Relaxed point defects in CuInMo2O8 (P-1)

Each is one defect in a periodic cell, named by the atoms that it adds and removes. Nearby atoms may have rearranged, and its site needn't be the most stable one. Unless it was free, the lattice is the bulk crystal's, which may come from another functional.

In in place of one Cu atom (Cu7In9Mo16O64, charge +2), loosely relaxed in r2SCAN:
96
Lattice="-4.392 -9.9342 -0.0802 -10.8824 0.0463 0.0642 -0.4089 0.0259 -14.6631" pbc="T T T"
Cu -11.175 0.047 -14.569
Cu -5.838 -0.02 -14.58
O -6.566 -3.959 -14.171
O -8.758 -9.015 -14.133
O -14.209 -8.827 -14.072
O -12.215 -3.873 -14.058
Mo -8.084 -8.505 -12.605
O -9.769 -4.212 -12.567
Mo -5.884 -3.565 -12.609
Mo -11.403 -3.492 -12.561
O -11.851 -9.2 -12.456
Mo -13.479 -8.482 -12.52
O -8.09 -6.721 -12.49
O -4.252 -4.277 -12.464
O -6.413 -9.117 -12.44
O -5.768 -1.789 -12.43
O -11.26 -1.719 -12.385
O -13.352 -6.717 -12.241
O -9.051 -9.136 -11.276
O -6.917 -4.195 -11.325
O -14.47 -9.13 -11.217
O -12.31 -4.142 -11.192
In -8.744 -5.296 -11.064
In -3.194 -5.343 -10.933
In -6.396 -0.422 -10.922
In -0.986 -0.396 -10.942
O -5.073 -6.447 -10.656
O -10.599 -6.394 -10.53
O -8.209 -1.495 -10.514
O -2.768 -1.515 -10.514
O -7.714 -6.514 -9.553
O -9.306 -3.902 -9.564
O -11.427 -8.867 -9.53
O -5.94 -8.828 -9.519
O -3.769 -3.949 -9.46
Mo -6.054 -7.09 -9.384
O -5.368 -1.491 -9.366
O -10.807 -1.392 -9.324
Mo -11.463 -7.149 -9.226
Mo -9.197 -2.164 -9.233
Mo -3.731 -2.187 -9.213
O -13.251 -6.585 -9.111
O -5.206 -6.542 -7.84
O -10.582 -6.761 -7.742
O -8.384 -1.775 -7.7
O -2.919 -1.719 -7.703
Cu -8.939 -7.415 -7.359
In -3.5 -7.44 -7.392
Cu -1.302 -2.47 -7.352
Cu -6.743 -2.447 -7.32
O -7.298 -8.072 -6.975
O -12.673 -8.289 -6.882
O -10.569 -3.175 -6.938
O -5.103 -3.12 -6.939
O -4.629 -8.245 -5.608
Mo -6.418 -7.683 -5.491
Mo -9.755 -2.709 -5.428
Mo -4.29 -2.731 -5.406
Mo -11.822 -7.742 -5.337
O -2.68 -3.502 -5.316
O -8.119 -3.407 -5.276
O -10.163 -8.317 -5.166
O -11.939 -6.004 -5.201
O -6.453 -5.965 -5.192
O -9.717 -0.947 -5.179
O -4.182 -0.993 -5.075
O -7.28 -8.436 -4.186
O -12.806 -8.383 -4.067
O -10.718 -3.383 -4.128
O -5.279 -3.401 -4.127
In -14.684 -9.488 -3.785
In -9.135 -9.535 -3.654
In -12.5 -4.5 -3.699
In -7.092 -4.475 -3.72
O -3.409 -5.699 -3.505
O -8.828 -5.696 -3.444
O -1.176 -0.754 -3.448
O -6.571 -0.702 -3.314
O -4.526 -8.112 -2.48
O -11.467 -5.716 -2.282
O -6.029 -5.63 -2.265
O -2.223 -3.178 -2.254
O -9.787 -8.111 -2.226
Mo -4.4 -6.347 -2.201
O -7.722 -3.109 -2.213
O -9.235 -0.618 -2.174
Mo -9.795 -6.326 -2.115
Mo -2.082 -1.404 -2.079
O -3.718 -0.688 -2.073
Mo -7.603 -1.333 -2.031
O -3.671 -6 -0.649
O -9.123 -5.812 -0.587
O -1.271 -1.022 -0.582
O -6.919 -0.943 -0.469
Cu -7.65 -4.878 -0.06
Cu -2.312 -4.94 -0.073

In in place of one Mo atom (Cu8In9Mo15O64, charge -3), loosely relaxed in r2SCAN:
96
Lattice="-4.392 -9.9342 -0.0802 -10.8824 0.0463 0.0642 -0.4089 0.0259 -14.6631" pbc="T T T"
Cu -5.085 -9.681 -14.571
O -14.32 -8.795 -14.164
Cu -2.906 -4.919 -14.098
O -8.695 -8.795 -13.953
Cu -8.293 -5.247 -14.02
O -6.695 -4.235 -13.939
O -12.161 -3.917 -13.829
O -6.256 -9.307 -12.95
O -11.849 -9.1 -12.664
Mo -13.479 -8.359 -12.688
O -5.848 -1.797 -12.592
O -13.349 -6.576 -12.53
O -9.648 -4.416 -12.487
O -4.152 -4.166 -12.505
Mo -5.862 -3.586 -12.54
Mo -7.833 -8.491 -12.434
Mo -11.265 -3.602 -12.362
O -7.845 -6.676 -12.348
O -11.046 -1.845 -12.122
O -9.058 -9.189 -11.357
O -14.407 -9.001 -11.344
O -12.25 -4.262 -11.064
O -6.832 -4.028 -11.14
In -6.422 -0.35 -11.101
In -0.981 -0.228 -11.061
O -4.911 -6.347 -10.755
In -3.187 -5.413 -10.827
In -8.585 -5.301 -10.802
O -2.705 -1.597 -10.778
O -8.269 -1.371 -10.74
O -6.685 -8.724 -10.493
O -10.382 -6.487 -10.478
O -9.603 -3.637 -9.773
O -11.464 -8.953 -9.62
O -5.356 -1.516 -9.594
O -3.63 -3.829 -9.399
Mo -3.665 -2.077 -9.393
Mo -9.254 -1.949 -9.406
In -6.046 -7.151 -9.326
O -12.927 -6.482 -9.28
O -10.797 -1.033 -9.279
Mo -11.333 -7.242 -9.189
O -7.757 -6.017 -9.088
Cu -8.937 -6.824 -7.873
O -8.29 -1.788 -7.935
O -2.886 -1.436 -7.92
O -10.752 -7.061 -7.485
Cu -6.672 -2.47 -7.509
Cu -1.246 -2.092 -7.476
O -5.328 -7.444 -7.426
Cu -14.488 -7.938 -7.146
O -5.066 -3.118 -6.978
O -12.796 -8.511 -6.857
O -10.618 -2.9 -6.859
O -7.759 -7.931 -6.781
Mo -6.434 -7.68 -5.656
Mo -11.95 -7.728 -5.491
O -8.182 -3.622 -5.362
Mo -4.305 -2.739 -5.419
O -4.888 -8.655 -5.277
O -12.067 -5.951 -5.328
O -2.691 -3.469 -5.294
Mo -9.746 -2.772 -5.32
O -6.314 -5.963 -5.161
O -4.184 -1.003 -5.17
O -10.315 -8.316 -5.125
O -9.479 -1.092 -4.879
O -7.31 -8.37 -4.198
O -12.895 -8.282 -4.1
O -10.746 -3.509 -4.072
O -5.308 -3.383 -4.129
In -9.057 -9.408 -3.813
In -7.056 -4.594 -3.758
In -14.669 -9.432 -3.681
In -12.551 -4.63 -3.746
O -6.51 -0.639 -3.483
O -3.46 -5.761 -3.408
O -1.062 -0.893 -3.359
O -8.806 -5.729 -3.309
O -7.665 -3.031 -2.41
O -11.49 -5.823 -2.302
O -2.281 -3.262 -2.308
O -4.5 -8.152 -2.175
O -6.04 -5.64 -2.172
Mo -7.467 -1.274 -2.161
O -3.725 -0.715 -2.209
O -9.752 -8.19 -2.141
Mo -4.42 -6.365 -2.06
Mo -2.118 -1.495 -2.098
O -9.077 -0.513 -2.115
Mo -9.827 -6.403 -2.045
O -6.592 -0.913 -0.679
O -3.674 -5.896 -0.554
O -1.384 -1.112 -0.56
O -9.248 -5.907 -0.475
Cu -9.597 -9.779 -0.142
